Relaxed structures from a DFT study of Pd on Ti's site at the coherent twin boundary through the cations on (111) in TiN (Fm-3m)

They can include metastable forms and reference structures, such as a clean host or a free molecule. Learned potentials proposed many of the starting structures, and made any amorphous part.

A guest at one site (N126PdTi125), relaxed in r2SCAN:
252
Lattice="8.9782 0 0 -4.4891 7.7754 0 0 0 34.3876" pbc="T T T"
Ti 1.496 0.864 1.138
Ti 4.49 0.866 1.149
Ti 7.481 0.866 1.149
Ti -0.003 3.455 1.149
Ti 2.995 3.455 1.149
Ti 5.985 3.456 1.135
Ti -1.498 6.046 1.149
Ti 1.496 6.048 1.118
Ti 4.491 6.046 1.149
N 0.001 1.727 2.366
N 2.992 1.727 2.366
N 5.985 1.731 2.36
N -1.499 4.318 2.36
N 1.496 4.313 2.355
N 4.492 4.318 2.36
N -2.993 6.913 2.366
N -0.006 6.915 2.355
N 2.998 6.915 2.355
Ti 0.014 0.008 3.592
Ti 2.978 0.008 3.592
Ti 1.496 2.575 3.592
Ti 4.497 2.596 3.58
Ti 7.474 2.596 3.58
Ti 0.01 5.189 3.564
Ti 2.983 5.189 3.564
Ti 5.985 5.174 3.58
Ti 1.496 7.764 3.564
N 1.496 0.864 4.839
N 4.488 0.872 4.81
N 7.483 0.872 4.81
N -0.007 3.45 4.81
N 2.999 3.45 4.81
N 5.985 3.456 4.822
N -1.504 6.044 4.81
N 1.496 6.048 4.759
N 4.497 6.044 4.81
Ti 5.985 1.732 6.036
Ti -1.5 4.318 6.036
Ti 4.493 4.318 6.036
Ti 1.496 4.36 5.989
Ti 0.035 6.891 5.989
Ti 2.957 6.891 5.989
Ti 0.023 1.715 6.077
Ti 2.97 1.715 6.077
Ti -2.993 6.938 6.077
N -1.482 2.583 7.238
N 4.475 2.583 7.238
N 1.496 2.741 7.163
N -2.993 5.2 7.238
N 0.003 5.185 7.221
N 2.99 5.185 7.221
N -1.367 7.701 7.163
N 4.36 7.701 7.163
N 1.496 7.772 7.221
Ti 4.495 0.826 8.524
Ti 7.476 0.826 8.524
Pd 1.496 0.864 8.524
Ti 0.03 3.48 8.524
Ti 2.963 3.48 8.524
Ti 5.985 3.456 8.524
Ti 1.496 6.048 8.524
Ti -1.46 6.061 8.524
Ti 4.453 6.061 8.524
N -1.482 2.583 9.811
N 4.475 2.583 9.811
N -2.993 5.2 9.811
N 0.003 5.185 9.827
N 2.99 5.185 9.827
N 1.496 7.772 9.827
N 1.496 2.741 9.886
N -1.367 7.701 9.886
N 4.36 7.701 9.886
Ti 0.023 1.715 10.971
Ti 2.97 1.715 10.971
Ti 5.985 1.732 11.012
Ti -1.5 4.318 11.012
Ti 4.493 4.318 11.012
Ti -2.993 6.938 10.971
Ti 1.496 4.36 11.059
Ti 0.035 6.891 11.059
Ti 2.957 6.891 11.059
N 1.496 0.864 12.21
N 4.488 0.872 12.239
N 7.483 0.872 12.239
N -0.007 3.45 12.239
N 2.999 3.45 12.239
N 5.985 3.456 12.226
N -1.504 6.044 12.239
N 4.497 6.044 12.239
N 1.496 6.048 12.289
Ti 0.014 0.008 13.456
Ti 2.978 0.008 13.456
Ti 1.496 2.575 13.456
Ti 4.497 2.596 13.468
Ti 7.474 2.596 13.468
Ti 0.01 5.189 13.485
Ti 2.983 5.189 13.485
Ti 5.985 5.174 13.468
Ti 1.496 7.764 13.485
N 0.001 1.727 14.682
N 2.992 1.727 14.682
N 5.985 1.731 14.689
N -1.499 4.318 14.689
N 1.496 4.313 14.694
N 4.492 4.318 14.689
N -2.993 6.913 14.682
N -0.006 6.915 14.694
N 2.998 6.915 14.694
Ti 1.496 0.864 15.91
Ti 4.49 0.866 15.899
Ti 7.481 0.866 15.899
Ti -0.003 3.455 15.899
Ti 2.995 3.455 15.899
Ti 5.985 3.456 15.913
Ti -1.498 6.046 15.899
Ti 1.496 6.048 15.93
Ti 4.491 6.046 15.899
N 0 0 17.126
N 2.993 0 17.126
N 5.985 0.002 17.128
N -1.495 2.591 17.128
N 1.496 2.592 17.126
N 4.488 2.591 17.128
N -2.993 5.185 17.128
N -0.002 5.182 17.128
N 2.995 5.182 17.128
Ti 5.985 1.724 18.348
Ti -1.493 4.321 18.348
Ti 4.486 4.321 18.348
Ti 0 1.728 18.351
Ti 2.993 1.728 18.351
Ti 1.496 4.317 18.351
Ti -2.993 6.911 18.351
Ti -0.003 6.913 18.351
Ti 2.995 6.913 18.351
N 1.496 0.864 19.566
N 4.489 0.864 19.568
N 7.482 0.864 19.568
N 0 3.456 19.568
N 2.993 3.456 19.568
N 5.985 3.456 19.565
N -1.496 6.047 19.568
N 1.496 6.048 19.565
N 4.489 6.047 19.568
Ti 0 0 20.78
Ti 2.993 0 20.78
Ti 5.985 0 20.782
Ti -1.496 2.592 20.781
Ti 1.496 2.592 20.78
Ti 4.489 2.592 20.781
Ti -2.993 5.184 20.781
Ti 0 5.183 20.782
Ti 2.993 5.183 20.782
N 0 1.728 22.017
N 2.993 1.728 22.017
N 5.985 1.728 22.017
N -1.496 4.32 22.017
N 1.496 4.319 22.017
N 4.489 4.32 22.017
N -2.993 6.912 22.017
N -0.001 6.912 22.017
N 2.993 6.912 22.017
Ti 1.496 0.864 23.235
Ti 4.49 0.864 23.237
Ti 7.481 0.864 23.237
Ti 0 3.456 23.237
Ti 2.993 3.456 23.237
Ti 5.985 3.456 23.234
Ti -1.496 6.047 23.237
Ti 1.496 6.048 23.235
Ti 4.488 6.047 23.237
N 0 0 24.425
N 2.993 0 24.425
N 5.985 0 24.425
N -1.496 2.592 24.425
N 1.496 2.592 24.425
N 4.489 2.592 24.425
N -2.993 5.184 24.425
N 0 5.184 24.425
N 2.993 5.184 24.425
Ti 0 1.728 25.718
Ti 2.993 1.728 25.718
Ti 5.985 1.728 25.718
Ti -1.497 4.319 25.718
Ti 1.496 4.32 25.718
Ti 4.49 4.319 25.718
Ti -2.993 6.911 25.718
Ti 0 6.912 25.718
Ti 2.993 6.912 25.718
N 0 0 27.011
N 2.993 0 27.011
N 5.985 0 27.011
N -1.496 2.592 27.011
N 1.496 2.592 27.011
N 4.489 2.592 27.011
N -2.993 5.184 27.011
N 0 5.184 27.011
N 2.993 5.184 27.011
Ti 1.496 0.864 28.201
Ti 4.49 0.864 28.199
Ti 7.481 0.864 28.199
Ti 0 3.456 28.199
Ti 2.993 3.456 28.199
Ti 5.985 3.456 28.202
Ti -1.496 6.047 28.199
Ti 1.496 6.048 28.201
Ti 4.488 6.047 28.199
N 0 1.728 29.419
N 2.993 1.728 29.419
N 5.985 1.728 29.419
N -1.496 4.32 29.419
N 1.496 4.319 29.419
N 4.489 4.32 29.419
N -2.993 6.912 29.419
N -0.001 6.912 29.419
N 2.993 6.912 29.419
Ti 0 0 30.656
Ti 2.993 0 30.656
Ti 5.985 0 30.654
Ti -1.496 2.592 30.655
Ti 1.496 2.592 30.656
Ti 4.489 2.592 30.655
Ti -2.993 5.184 30.655
Ti 0 5.183 30.654
Ti 2.993 5.183 30.654
N 1.496 0.864 31.87
N 4.489 0.864 31.868
N 7.482 0.864 31.868
N 0 3.456 31.868
N 2.993 3.456 31.868
N 5.985 3.456 31.871
N -1.496 6.047 31.868
N 1.496 6.048 31.871
N 4.489 6.047 31.868
Ti 0 1.728 33.085
Ti 2.993 1.728 33.085
Ti 5.985 1.724 33.088
Ti -1.493 4.321 33.088
Ti 1.496 4.317 33.086
Ti 4.486 4.321 33.088
Ti -2.993 6.911 33.085
Ti -0.003 6.913 33.086
Ti 2.995 6.913 33.086
N 0 0 34.31
N 2.993 0 34.31
N 5.985 0.002 34.308
N -1.495 2.591 34.308
N 1.496 2.592 34.31
N 4.488 2.591 34.308
N -2.993 5.185 34.308
N -0.002 5.182 34.308
N 2.995 5.182 34.308

A guest at one site (N126PdTi125), relaxed in r2SCAN:
252
Lattice="8.9782 0 0 -4.4891 7.7754 0 0 0 34.3876" pbc="T T T"
Ti 1.505 0.869 1.144
Ti 4.481 0.869 1.144
Ti 7.482 0.86 1.13
Ti 2.993 3.446 1.144
Ti -0.008 3.46 1.136
Ti 5.993 3.46 1.136
Ti -1.496 6.039 1.136
Ti 1.5 6.05 1.13
Ti 4.486 6.05 1.13
N 2.993 6.911 2.327
N 0.004 1.738 2.357
N 2.993 1.728 2.38
N 5.981 1.738 2.357
N -1.496 4.32 2.373
N 1.489 4.311 2.357
N 4.496 4.311 2.357
N -2.982 6.91 2.357
N -0.011 6.91 2.357
Ti 2.993 5.218 3.516
Ti 1.526 7.758 3.516
Ti 4.459 7.758 3.516
Ti 1.488 2.596 3.591
Ti 4.497 2.596 3.591
Ti 7.482 2.583 3.593
Ti 0.008 5.188 3.593
Ti 5.978 5.188 3.593
Ti -1.496 7.766 3.591
N 1.332 0.769 4.738
N 4.654 0.769 4.738
N 2.993 3.646 4.738
N 7.482 0.861 4.813
N 0.009 3.451 4.833
N 5.977 3.451 4.833
N 1.499 6.049 4.813
N 4.487 6.049 4.813
N -1.496 6.058 4.833
Pd 2.993 1.728 5.668
Ti 2.993 6.911 5.999
Ti 0.049 1.735 6.076
Ti 5.937 1.735 6.076
Ti -1.496 4.32 6.051
Ti 1.514 4.274 6.076
Ti 4.471 4.274 6.076
Ti -2.962 6.95 6.076
Ti -0.031 6.95 6.076
N 0.006 0.004 7.241
N 5.979 0.004 7.241
N 7.482 2.577 7.232
N 0.013 5.191 7.232
N 2.993 5.176 7.241
N 5.972 5.191 7.232
N 1.409 2.643 7.325
N 4.577 2.643 7.325
N -1.496 7.674 7.325
Ti 7.482 0.848 8.527
Ti 1.513 0.874 8.526
Ti 4.472 0.874 8.526
Ti 2.993 3.436 8.526
Ti 1.51 6.056 8.527
Ti 4.475 6.056 8.527
Ti -0.029 3.473 8.574
Ti 6.015 3.473 8.574
Ti -1.496 6.014 8.574
N 0.004 0.002 9.833
N 5.982 0.002 9.833
N 1.49 2.595 9.847
N 4.495 2.595 9.847
N 7.482 2.586 9.839
N 0.005 5.187 9.839
N 2.993 5.179 9.833
N 5.98 5.187 9.839
N -1.496 7.769 9.847
Ti -0.002 1.726 11.005
Ti 2.993 1.728 11.029
Ti 5.987 1.726 11.005
Ti -1.496 4.32 11.05
Ti 1.497 4.322 11.005
Ti 4.488 4.322 11.005
Ti -2.995 6.911 11.005
Ti 0.003 6.911 11.005
Ti 2.993 6.911 11.032
N 1.495 0.863 12.241
N 4.491 0.863 12.241
N 7.482 0.865 12.24
N 0.002 3.454 12.242
N 2.993 3.458 12.241
N 5.983 3.454 12.242
N 1.496 6.047 12.24
N 4.49 6.047 12.24
N -1.496 6.05 12.242
Ti 0.004 0.002 13.479
Ti 5.982 0.002 13.479
Ti 1.491 2.595 13.479
Ti 4.494 2.595 13.479
Ti 7.482 2.585 13.483
Ti 0.006 5.187 13.483
Ti 2.993 5.179 13.479
Ti 5.979 5.187 13.483
Ti -1.496 7.77 13.479
N 0 1.728 14.691
N 2.993 1.728 14.686
N 5.985 1.728 14.691
N -1.496 4.32 14.687
N 1.497 4.319 14.691
N 4.489 4.319 14.691
N -2.993 6.912 14.691
N 0 6.912 14.691
N 2.993 6.911 14.687
Ti 1.495 0.863 15.902
Ti 4.49 0.863 15.902
Ti 7.482 0.865 15.905
Ti 0 3.456 15.905
Ti 2.993 3.457 15.902
Ti 5.985 3.456 15.905
Ti -1.496 6.048 15.905
Ti 1.495 6.047 15.905
Ti 4.49 6.047 15.905
N -0.001 0 17.129
N 2.993 0.001 17.129
N 5.986 0 17.129
N -1.496 2.593 17.129
N 1.497 2.591 17.129
N 4.489 2.591 17.129
N -2.992 5.183 17.129
N -0.001 5.183 17.129
N 2.993 5.184 17.129
Ti 0 1.727 18.354
Ti 2.993 1.728 18.353
Ti 5.985 1.727 18.354
Ti -1.496 4.32 18.353
Ti 1.497 4.32 18.354
Ti 4.489 4.32 18.354
Ti -2.993 6.912 18.354
Ti 0 6.912 18.354
Ti 2.993 6.911 18.353
N 1.496 0.864 19.567
N 4.489 0.864 19.567
N 7.482 0.864 19.567
N 0 3.456 19.567
N 2.993 3.456 19.567
N 5.986 3.456 19.567
N -1.496 6.047 19.567
N 1.497 6.048 19.567
N 4.489 6.048 19.567
Ti 0 0 20.779
Ti 2.993 0.001 20.778
Ti 5.986 0 20.779
Ti -1.496 2.592 20.779
Ti 1.497 2.591 20.778
Ti 4.489 2.591 20.778
Ti -2.992 5.183 20.779
Ti 0 5.183 20.779
Ti 2.993 5.184 20.779
N 0 1.728 22.017
N 2.993 1.728 22.017
N 5.985 1.728 22.017
N -1.496 4.32 22.017
N 1.496 4.32 22.017
N 4.489 4.32 22.017
N -2.993 6.912 22.017
N 0 6.912 22.017
N 2.993 6.911 22.017
Ti 1.497 0.864 23.236
Ti 4.489 0.864 23.236
Ti 7.482 0.863 23.236
Ti 0 3.456 23.235
Ti 2.993 3.455 23.236
Ti 5.986 3.456 23.235
Ti -1.496 6.047 23.235
Ti 1.497 6.048 23.236
Ti 4.489 6.048 23.236
N 0 0 24.423
N 2.993 0 24.422
N 5.986 0 24.423
N -1.496 2.592 24.423
N 1.496 2.592 24.422
N 4.489 2.592 24.422
N -2.993 5.184 24.423
N 0 5.184 24.423
N 2.993 5.184 24.423
Ti 0.001 1.728 25.715
Ti 2.993 1.728 25.714
Ti 5.985 1.728 25.715
Ti -1.496 4.32 25.717
Ti 1.497 4.319 25.715
Ti 4.489 4.319 25.715
Ti -2.992 6.912 25.715
Ti 0 6.912 25.715
Ti 2.993 6.911 25.716
N 0 0 27.009
N 2.993 0 27.008
N 5.985 0 27.009
N -1.496 2.592 27.009
N 1.497 2.592 27.008
N 4.489 2.592 27.008
N -2.993 5.184 27.009
N 0 5.184 27.009
N 2.993 5.183 27.009
Ti 1.497 0.864 28.198
Ti 4.489 0.864 28.198
Ti 7.482 0.865 28.194
Ti 0.002 3.455 28.195
Ti 2.993 3.455 28.198
Ti 5.984 3.455 28.195
Ti -1.496 6.049 28.195
Ti 1.496 6.047 28.194
Ti 4.49 6.047 28.194
N -0.001 1.728 29.414
N 2.993 1.728 29.413
N 5.986 1.728 29.414
N -1.496 4.32 29.414
N 1.496 4.32 29.414
N 4.49 4.32 29.414
N -2.993 6.911 29.414
N 0 6.911 29.414
N 2.993 6.911 29.415
Ti 0.002 0.001 30.651
Ti 2.993 0.002 30.651
Ti 5.983 0.001 30.651
Ti 1.498 2.591 30.651
Ti 4.487 2.591 30.651
Ti 7.482 2.588 30.654
Ti 0.003 5.185 30.654
Ti 2.993 5.181 30.651
Ti 5.983 5.185 30.654
N 1.496 0.864 31.865
N 4.49 0.864 31.865
N 7.482 0.865 31.865
N 0.001 3.455 31.863
N 2.993 3.457 31.865
N 5.985 3.455 31.863
N -1.496 6.048 31.863
N 1.496 6.047 31.865
N 4.49 6.047 31.865
Ti 0 1.732 33.082
Ti 2.993 1.728 33.08
Ti 5.986 1.732 33.082
Ti -1.496 4.32 33.076
Ti 1.493 4.318 33.082
Ti 4.493 4.318 33.082
Ti -2.989 6.909 33.082
Ti -0.004 6.909 33.082
Ti 2.993 6.911 33.06
N 0.003 0.002 34.294
N 2.993 0 34.307
N 5.983 0.002 34.294
N -1.496 2.594 34.3
N 1.496 2.592 34.307
N 4.49 2.592 34.307
N -2.99 5.182 34.3
N -0.002 5.182 34.3
N 2.993 5.18 34.294

A guest at one site (N126PdTi125), relaxed in r2SCAN:
252
Lattice="8.9782 0 0 -4.4891 7.7754 0 0 0 34.3876" pbc="T T T"
Pd 1.496 0.864 0.759
Ti 5.985 3.456 1.146
Ti 1.496 6.048 1.121
Ti 4.449 0.863 1.173
Ti 7.521 0.863 1.173
Ti 0.021 3.422 1.173
Ti 2.972 3.422 1.173
Ti -1.515 6.082 1.173
Ti 4.508 6.082 1.173
N 5.985 1.724 2.373
N -1.493 4.322 2.373
N 1.496 4.318 2.375
N 4.485 4.322 2.373
N -0.001 6.912 2.375
N 2.994 6.912 2.375
N -0.074 1.77 2.475
N 3.067 1.77 2.475
N -2.993 6.826 2.475
Ti 0.025 0.015 3.571
Ti 2.967 0.015 3.571
Ti 1.496 2.563 3.571
Ti 4.532 2.617 3.64
Ti 7.439 2.617 3.64
Ti 5.985 5.134 3.64
Ti 0.007 5.188 3.584
Ti 2.985 5.188 3.584
Ti 1.496 7.767 3.584
N 1.496 0.864 4.839
N 4.489 0.859 4.838
N 7.482 0.859 4.838
N 0.004 3.458 4.838
N 2.989 3.458 4.838
N 1.496 6.048 4.832
N -1.493 6.05 4.838
N 4.485 6.05 4.838
N 5.985 3.456 4.879
Ti 0.005 1.725 6.062
Ti 2.988 1.725 6.062
Ti 5.985 1.743 6.057
Ti -1.509 4.312 6.057
Ti 1.496 4.326 6.055
Ti 4.502 4.312 6.057
Ti -2.993 6.917 6.062
Ti 0.005 6.908 6.055
Ti 2.987 6.908 6.055
N 2.994 -0.001 7.243
N 8.977 -0.001 7.243
N 1.496 2.593 7.243
N 0.001 5.184 7.245
N 2.992 5.184 7.245
N 1.496 7.774 7.245
N -1.492 2.589 7.25
N 4.484 2.589 7.25
N -2.993 5.189 7.25
Ti 1.496 0.864 8.538
Ti 4.49 0.862 8.537
Ti 7.481 0.862 8.537
Ti 0.001 3.457 8.537
Ti 2.991 3.457 8.537
Ti 5.985 3.456 8.549
Ti -1.494 6.048 8.537
Ti 1.496 6.048 8.543
Ti 4.487 6.048 8.537
N 0 0 9.831
N 2.993 0 9.831
N 5.985 0 9.831
N -1.495 2.591 9.833
N 1.496 2.592 9.831
N 4.487 2.591 9.833
N -2.993 5.186 9.833
N 0 5.184 9.831
N 2.992 5.184 9.831
Ti -0.001 1.728 11.016
Ti 2.994 1.728 11.016
Ti 5.985 1.727 11.018
Ti -1.496 4.32 11.018
Ti 1.496 4.32 11.019
Ti 4.489 4.32 11.018
Ti -2.993 6.91 11.016
Ti 0 6.911 11.019
Ti 2.993 6.911 11.019
N 1.496 0.864 12.236
N 4.489 0.864 12.237
N 7.482 0.864 12.237
N 0 3.455 12.237
N 2.993 3.455 12.237
N 5.985 3.456 12.236
N -1.497 6.048 12.237
N 1.496 6.048 12.236
N 4.49 6.048 12.237
Ti 0 0 13.474
Ti 2.992 0 13.474
Ti -1.496 2.592 13.474
Ti 1.496 2.591 13.474
Ti 4.489 2.592 13.474
Ti -2.993 5.183 13.474
Ti 0.001 5.184 13.474
Ti 2.992 5.184 13.474
Ti 1.496 7.774 13.474
N 0 1.728 14.686
N 2.993 1.728 14.686
N 5.985 1.728 14.686
N -1.496 4.32 14.686
N 1.496 4.319 14.686
N 4.489 4.32 14.686
N -2.993 6.912 14.686
N 0 6.912 14.686
N 2.993 6.912 14.686
Ti 1.496 0.864 15.9
Ti 4.489 0.864 15.9
Ti 7.482 0.864 15.9
Ti 0 3.456 15.9
Ti 2.993 3.456 15.9
Ti 5.985 3.456 15.901
Ti -1.496 6.047 15.9
Ti 1.496 6.048 15.901
Ti 4.489 6.047 15.9
N 0 0 17.124
N 2.993 0 17.124
N 5.985 0 17.124
N -1.496 2.592 17.124
N 1.496 2.592 17.124
N 4.489 2.592 17.124
N -2.993 5.184 17.124
N 0 5.184 17.124
N 2.993 5.184 17.124
Ti 0 1.728 18.347
Ti 2.993 1.728 18.347
Ti 5.985 1.728 18.347
Ti -1.496 4.32 18.347
Ti 1.496 4.32 18.347
Ti 4.489 4.32 18.347
Ti -2.993 6.911 18.347
Ti 0 6.911 18.347
Ti 2.993 6.911 18.347
N 1.496 0.864 19.561
N 4.489 0.864 19.562
N 7.482 0.864 19.562
N 0 3.456 19.562
N 2.993 3.456 19.562
N 5.985 3.456 19.561
N -1.496 6.048 19.562
N 1.496 6.048 19.561
N 4.489 6.048 19.562
Ti 0.001 0.001 20.774
Ti 2.992 0.001 20.774
Ti 5.985 0 20.774
Ti -1.497 2.592 20.775
Ti 1.496 2.591 20.774
Ti 4.49 2.592 20.775
Ti -2.993 5.183 20.775
Ti 0 5.184 20.774
Ti 2.993 5.184 20.774
N 0 1.728 22.011
N 2.993 1.728 22.011
N 5.985 1.728 22.011
N -1.496 4.32 22.011
N 1.496 4.32 22.011
N 4.489 4.32 22.011
N -2.993 6.912 22.011
N 0 6.911 22.011
N 2.992 6.911 22.011
Ti 1.496 0.864 23.231
Ti 4.489 0.864 23.228
Ti 7.482 0.864 23.228
Ti -0.001 3.456 23.228
Ti 2.993 3.456 23.228
Ti 5.985 3.456 23.23
Ti -1.497 6.047 23.228
Ti 1.496 6.048 23.232
Ti 4.49 6.047 23.228
N 0 0 24.417
N 2.993 0 24.417
N -1.497 2.592 24.416
N 1.496 2.592 24.417
N 4.489 2.592 24.416
N -2.993 5.183 24.416
N 0.001 5.184 24.416
N 2.992 5.184 24.416
N 1.496 7.774 24.416
Ti 0 1.728 25.709
Ti 2.992 1.728 25.709
Ti 5.985 1.726 25.711
Ti -1.495 4.32 25.711
Ti 1.496 4.317 25.709
Ti 4.488 4.32 25.711
Ti -2.993 6.912 25.709
Ti -0.002 6.913 25.709
Ti 2.995 6.913 25.709
N 0 0 27.003
N 2.993 0 27.003
N 5.985 0.001 27.002
N -1.496 2.592 27
N 1.496 2.592 27.003
N 4.489 2.592 27
N -2.993 5.184 27
N -0.001 5.183 27.002
N 2.993 5.183 27.002
Ti 1.496 0.864 28.187
Ti 4.488 0.868 28.192
Ti 7.483 0.868 28.192
Ti -0.003 3.453 28.192
Ti 2.996 3.453 28.192
Ti 5.985 3.456 28.188
Ti -1.501 6.046 28.192
Ti 1.496 6.048 28.168
Ti 4.493 6.046 28.192
N 0 1.728 29.411
N 2.993 1.728 29.411
N 5.985 1.73 29.405
N -1.498 4.319 29.405
N 1.496 4.318 29.4
N 4.491 4.319 29.405
N -2.993 6.911 29.411
N -0.002 6.912 29.4
N 2.994 6.912 29.4
Ti 0.011 0.006 30.649
Ti 2.982 0.006 30.649
Ti 1.496 2.58 30.649
Ti 4.498 2.597 30.644
Ti 7.473 2.597 30.644
Ti 0.003 5.185 30.636
Ti 2.99 5.185 30.636
Ti 5.985 5.174 30.644
Ti 1.496 7.772 30.636
N 1.496 6.048 31.828
N 1.496 0.864 31.883
N 4.486 0.873 31.859
N 7.485 0.873 31.859
N -0.006 3.448 31.859
N 2.999 3.448 31.859
N 5.985 3.456 31.872
N -1.506 6.046 31.859
N 4.499 6.046 31.859
Ti 1.496 4.357 33.021
Ti 0.032 6.893 33.021
Ti 2.961 6.893 33.021
Ti -0.012 1.735 33.087
Ti 3.005 1.735 33.087
Ti 5.985 1.722 33.094
Ti -1.491 4.323 33.094
Ti 4.484 4.323 33.094
Ti -2.993 6.897 33.087
N 1.496 2.776 34.237
N -1.337 7.683 34.237
N 4.33 7.683 34.237
N 5.985 0.003 34.312
N -1.489 2.588 34.322
N 4.482 2.588 34.322
N -2.993 5.192 34.322
N -0.003 5.182 34.312
N 2.995 5.182 34.312
